Relaxed structures: Ir(001) on YAlO3(100) (orthorhombic perovskite structure)

The metal film is strained to fit the substrate, and the learned potential PET-MAD placed it. DFT then relaxed the substrate's upper half and the film's two nearest planes, with the rest of the film rigid.

The substrate's slab alone (24 Al, 72 O and 24 Y atoms), relaxed in r2SCAN+rVV10:
120
Lattice="-7.3621 0 0 0 -15.5054 0 0 0 28.6457" pbc="T T F"
O -7.245 -13.861 5.5
O -3.8 -13.861 5.5
O -7.245 -8.693 5.5
O -3.8 -8.693 5.5
O -7.245 -3.524 5.5
O -3.8 -3.524 5.5
Y -1.841 -13.063 6.146
Y -1.841 -7.895 6.146
Y -1.841 -2.727 6.146
O -5.522 -10.765 6.191
O -5.522 -5.597 6.191
O -5.522 -0.428 6.191
O -1.841 -15.288 6.425
O -1.841 -10.12 6.425
O -1.841 -4.952 6.425
Al -7.26 -15.378 6.499
Al -3.785 -15.378 6.499
Al -7.26 -10.21 6.499
Al -3.785 -10.21 6.499
Al -7.26 -5.041 6.499
Al -3.785 -5.041 6.499
Y -5.522 -12.95 6.552
Y -5.522 -7.782 6.552
Y -5.522 -2.613 6.552
O -3.39 -11.836 7.439
O -0.292 -11.836 7.439
O -3.39 -6.668 7.439
O -0.292 -6.668 7.439
O -3.39 -1.499 7.439
O -0.292 -1.499 7.439
O -7.042 -14.469 8.054
O -4.002 -14.469 8.054
O -7.042 -9.301 8.054
O -4.002 -9.301 8.054
O -7.042 -4.132 8.054
O -4.002 -4.132 8.054
Y -1.841 -10.452 8.748
Y -1.841 -5.284 8.748
Y -1.841 -0.115 8.748
O -5.522 -12.474 8.93
O -5.522 -7.305 8.93
O -5.522 -2.137 8.93
Al -7.33 -12.908 9.038
Al -3.714 -12.908 9.038
Al -7.33 -7.74 9.038
Al -3.714 -7.74 9.038
Al -7.33 -2.571 9.038
Al -3.714 -2.571 9.038
O -1.841 -13.334 9.087
O -1.841 -8.166 9.087
O -1.841 -2.997 9.087
Y -5.522 -15.453 9.427
Y -5.522 -10.284 9.427
Y -5.522 -5.116 9.427
O -3.358 -11.404 10.169
O -0.323 -11.404 10.169
O -3.358 -6.236 10.169
O -0.323 -6.236 10.169
O -3.358 -1.067 10.169
O -0.323 -1.067 10.169
O -7.044 -13.984 10.659
O -4 -13.984 10.659
O -7.044 -8.815 10.659
O -4 -8.815 10.659
O -7.044 -3.647 10.659
O -4 -3.647 10.659
Y -1.841 -12.872 11.377
Y -1.841 -7.703 11.377
Y -1.841 -2.535 11.377
O -5.522 -10.754 11.712
O -5.522 -5.585 11.712
O -5.522 -0.417 11.712
Al -3.65 -15.495 11.772
Al -0.031 -15.495 11.772
Al -3.65 -10.327 11.772
Al -0.031 -10.327 11.772
Al -3.65 -5.158 11.772
Al -0.031 -5.158 11.772
O -1.841 -15.062 11.88
O -1.841 -9.894 11.88
O -1.841 -4.726 11.88
Y -5.522 -13.037 12.069
Y -5.522 -7.869 12.069
Y -5.522 -2.701 12.069
O -3.361 -11.888 12.753
O -0.321 -11.888 12.753
O -3.361 -6.72 12.753
O -0.321 -6.72 12.753
O -3.361 -1.551 12.753
O -0.321 -1.551 12.753
O -7.068 -14.426 13.378
O -3.975 -14.426 13.378
O -7.068 -9.258 13.378
O -3.975 -9.258 13.378
O -7.068 -4.089 13.378
O -3.975 -4.089 13.378
Al -3.577 -12.796 14.31
Al -0.104 -12.796 14.31
Y -1.841 -10.367 14.257
Al -3.577 -7.628 14.31
Al -0.104 -7.628 14.31
Y -1.841 -5.199 14.257
Al -3.577 -2.459 14.31
Al -0.104 -2.459 14.31
Y -1.841 -0.03 14.257
O -5.522 -12.702 14.386
O -5.522 -7.534 14.386
O -5.522 -2.366 14.386
O -1.841 -13.352 14.617
O -1.841 -8.184 14.617
O -1.841 -3.015 14.617
Y -5.522 -10.48 14.677
Y -5.522 -5.312 14.677
Y -5.522 -0.143 14.677
O -3.562 -11.282 15.312
O -0.12 -11.282 15.312
O -3.562 -6.113 15.312
O -0.12 -6.113 15.312
O -3.562 -0.945 15.312
O -0.12 -0.945 15.312

The strained film alone (64 Ir atoms), relaxed in r2SCAN+rVV10:
64
Lattice="-7.3621 0 0 0 -15.5054 0 0 0 28.6457" pbc="T T F"
Ir -6.778 -13.912 17.558
Ir -3.097 -13.912 17.558
Ir -4.938 -11.974 17.558
Ir -1.257 -11.974 17.558
Ir -6.778 -10.036 17.558
Ir -3.097 -10.036 17.558
Ir -4.938 -8.098 17.558
Ir -1.257 -8.098 17.558
Ir -6.778 -6.159 17.558
Ir -3.097 -6.159 17.558
Ir -4.938 -4.221 17.558
Ir -1.257 -4.221 17.558
Ir -6.778 -2.283 17.558
Ir -3.097 -2.283 17.558
Ir -4.938 -0.345 17.558
Ir -1.257 -0.345 17.558
Ir -4.937 -13.912 19.419
Ir -1.256 -13.912 19.419
Ir -6.778 -11.974 19.419
Ir -3.097 -11.974 19.419
Ir -4.937 -10.036 19.419
Ir -1.256 -10.036 19.419
Ir -6.778 -8.097 19.419
Ir -3.097 -8.097 19.419
Ir -4.937 -6.159 19.419
Ir -1.256 -6.159 19.419
Ir -6.778 -4.221 19.419
Ir -3.097 -4.221 19.419
Ir -4.937 -2.283 19.419
Ir -1.256 -2.283 19.419
Ir -6.778 -0.345 19.419
Ir -3.097 -0.345 19.419
Ir -6.778 -13.911 21.381
Ir -3.097 -13.911 21.381
Ir -4.937 -11.973 21.381
Ir -1.256 -11.973 21.381
Ir -6.778 -10.035 21.381
Ir -3.097 -10.035 21.381
Ir -4.937 -8.097 21.381
Ir -1.256 -8.097 21.381
Ir -6.778 -6.159 21.381
Ir -3.097 -6.159 21.381
Ir -4.937 -4.22 21.381
Ir -1.256 -4.22 21.381
Ir -6.778 -2.282 21.381
Ir -3.097 -2.282 21.381
Ir -4.937 -0.344 21.381
Ir -1.256 -0.344 21.381
Ir -4.937 -13.911 23.298
Ir -1.256 -13.911 23.298
Ir -6.778 -11.973 23.298
Ir -3.097 -11.973 23.298
Ir -4.937 -10.035 23.298
Ir -1.256 -10.035 23.298
Ir -6.778 -8.097 23.298
Ir -3.097 -8.097 23.298
Ir -4.937 -6.159 23.298
Ir -1.256 -6.159 23.298
Ir -6.778 -4.22 23.298
Ir -3.097 -4.22 23.298
Ir -4.937 -2.282 23.298
Ir -1.256 -2.282 23.298
Ir -6.778 -0.344 23.298
Ir -3.097 -0.344 23.298
